Relaxed surfaces of Ni3Cu2 (R-3m)

Miller indices refer to the conventional cell with roughly a = 2.5 Å, c = 30.5 Å. A slab's termination, or an adsorbate's site, needn't be the most stable one. Unless it was free, the lattice is the bulk crystal's, which may come from another functional.

A (0001) slab (4 Cu and 6 Ni atoms), relaxed in RPBE:
10
Lattice="2.5393 0 0 -1.2697 2.1991 0 0 0 32.8109" pbc="T T F"
Cu 0 0 7.079
Ni 1.27 0.733 9.172
Ni 0 1.466 11.199
Ni 0 0 13.228
Cu 1.27 0.733 15.332
Cu 0 1.466 17.479
Ni 0 0 19.583
Ni 1.27 0.733 21.612
Ni 0 1.466 23.64
Cu 0 0 25.731

A (0001) slab with H added as an adsorbate (16 Cu, 1 H and 24 Ni atoms, net moment 0.2 μB), relaxed in RPBE with the first 32 atoms held:
41
Lattice="5.0786 0 0 -2.5393 4.3982 0 0 0 32.8109" pbc="T T F"
Cu 0 0 5.829
Cu 2.539 0 5.829
Cu -1.27 2.199 5.829
Cu 1.27 2.199 5.829
Ni 1.27 0.733 7.922
Ni 3.809 0.733 7.922
Ni 0 2.932 7.922
Ni 2.539 2.932 7.922
Ni 0 1.466 9.949
Ni 2.539 1.466 9.949
Ni -1.27 3.665 9.949
Ni 1.27 3.665 9.949
Ni 0 0 11.978
Ni 2.539 0 11.978
Ni -1.27 2.199 11.978
Ni 1.27 2.199 11.978
Cu 1.27 0.733 14.082
Cu 3.809 0.733 14.082
Cu 0 2.932 14.082
Cu 2.539 2.932 14.082
Cu 0 1.466 16.229
Cu 2.539 1.466 16.229
Cu -1.27 3.665 16.229
Cu 1.27 3.665 16.229
Ni 0 0 18.333
Ni 2.539 0 18.333
Ni -1.27 2.199 18.333
Ni 1.27 2.199 18.333
Ni 1.27 0.733 20.362
Ni 3.809 0.733 20.362
Ni 0 2.932 20.362
Ni 2.539 2.932 20.362
Ni 2.539 1.464 22.372
Ni -1.268 3.666 22.372
Ni 1.268 3.666 22.372
Ni 0 1.466 22.459
Cu 2.539 0 24.433
Cu 1.274 2.202 24.52
Cu 3.804 2.202 24.52
Cu 2.539 4.393 24.52
H 2.538 2.931 25.473

A (0001) slab with H added as an adsorbate (16 Cu, 1 H and 24 Ni atoms, net moment 0.2 μB), relaxed in RPBE with the first 32 atoms held:
41
Lattice="5.0786 0 0 -2.5393 4.3982 0 0 0 32.8109" pbc="T T F"
Cu 0 0 5.829
Cu 2.539 0 5.829
Cu -1.27 2.199 5.829
Cu 1.27 2.199 5.829
Ni 1.27 0.733 7.922
Ni 3.809 0.733 7.922
Ni 0 2.932 7.922
Ni 2.539 2.932 7.922
Ni 0 1.466 9.949
Ni 2.539 1.466 9.949
Ni -1.27 3.665 9.949
Ni 1.27 3.665 9.949
Ni 0 0 11.978
Ni 2.539 0 11.978
Ni -1.27 2.199 11.978
Ni 1.27 2.199 11.978
Cu 1.27 0.733 14.082
Cu 3.809 0.733 14.082
Cu 0 2.932 14.082
Cu 2.539 2.932 14.082
Cu 0 1.466 16.229
Cu 2.539 1.466 16.229
Cu -1.27 3.665 16.229
Cu 1.27 3.665 16.229
Ni 0 0 18.333
Ni 2.539 0 18.333
Ni -1.27 2.199 18.333
Ni 1.27 2.199 18.333
Ni 1.27 0.733 20.362
Ni 3.809 0.733 20.362
Ni 0 2.932 20.362
Ni 2.539 2.932 20.362
Ni 0 1.466 22.348
Ni 2.539 1.473 22.407
Ni -1.275 3.662 22.407
Ni 1.275 3.662 22.407
Cu 0 0.008 24.511
Cu 2.539 0 24.467
Cu -1.263 2.195 24.511
Cu 1.263 2.195 24.511
H 0 1.466 25.474

A (0001) slab with OH added as an adsorbate (16 Cu, 1 H, 24 Ni and 1 O atoms), relaxed in RPBE with the first 32 atoms held:
42
Lattice="5.0786 0 0 -2.5393 4.3982 0 0 0 32.8109" pbc="T T F"
Cu 0 0 5.829
Cu 2.539 0 5.829
Cu -1.27 2.199 5.829
Cu 1.27 2.199 5.829
Ni 1.27 0.733 7.922
Ni 3.809 0.733 7.922
Ni 0 2.932 7.922
Ni 2.539 2.932 7.922
Ni 0 1.466 9.949
Ni 2.539 1.466 9.949
Ni -1.27 3.665 9.949
Ni 1.27 3.665 9.949
Ni 0 0 11.978
Ni 2.539 0 11.978
Ni -1.27 2.199 11.978
Ni 1.27 2.199 11.978
Cu 1.27 0.733 14.082
Cu 3.809 0.733 14.082
Cu 0 2.932 14.082
Cu 2.539 2.932 14.082
Cu 0 1.466 16.229
Cu 2.539 1.466 16.229
Cu -1.27 3.665 16.229
Cu 1.27 3.665 16.229
Ni 0 0 18.333
Ni 2.539 0 18.333
Ni -1.27 2.199 18.333
Ni 1.27 2.199 18.333
Ni 1.27 0.733 20.362
Ni 3.809 0.733 20.362
Ni 0 2.932 20.362
Ni 2.539 2.932 20.362
Ni 0.012 1.459 22.366
Ni 2.527 1.459 22.367
Ni -1.27 3.68 22.366
Ni 1.27 3.665 22.467
Cu -1.27 2.199 24.35
Cu 1.269 2.232 24.521
Cu 0.028 4.382 24.521
Cu 2.51 4.382 24.521
O 1.269 0.733 25.944
H 1.263 0.734 26.914

A (0001) slab with OH added as an adsorbate (16 Cu, 1 H, 24 Ni and 1 O atoms), relaxed in RPBE with the first 32 atoms held:
42
Lattice="5.0786 0 0 -2.5393 4.3982 0 0 0 32.8109" pbc="T T F"
Cu 0 0 5.829
Cu 2.539 0 5.829
Cu -1.27 2.199 5.829
Cu 1.27 2.199 5.829
Ni 1.27 0.733 7.922
Ni 3.809 0.733 7.922
Ni 0 2.932 7.922
Ni 2.539 2.932 7.922
Ni 0 1.466 9.949
Ni 2.539 1.466 9.949
Ni -1.27 3.665 9.949
Ni 1.27 3.665 9.949
Ni 0 0 11.978
Ni 2.539 0 11.978
Ni -1.27 2.199 11.978
Ni 1.27 2.199 11.978
Cu 1.27 0.733 14.082
Cu 3.809 0.733 14.082
Cu 0 2.932 14.082
Cu 2.539 2.932 14.082
Cu 0 1.466 16.229
Cu 2.539 1.466 16.229
Cu -1.27 3.665 16.229
Cu 1.27 3.665 16.229
Ni 0 0 18.333
Ni 2.539 0 18.333
Ni -1.27 2.199 18.333
Ni 1.27 2.199 18.333
Ni 1.27 0.733 20.362
Ni 3.809 0.733 20.362
Ni 0 2.932 20.362
Ni 2.539 2.932 20.362
Ni 0.014 1.458 22.393
Ni 2.525 1.458 22.393
Ni -1.27 3.681 22.393
Ni 1.27 3.665 22.368
Cu -1.27 2.199 24.383
Cu 0.022 0.013 24.508
Cu 2.517 0.013 24.508
Cu 1.27 2.174 24.508
O 1.27 3.665 25.962
H 1.27 3.665 26.933
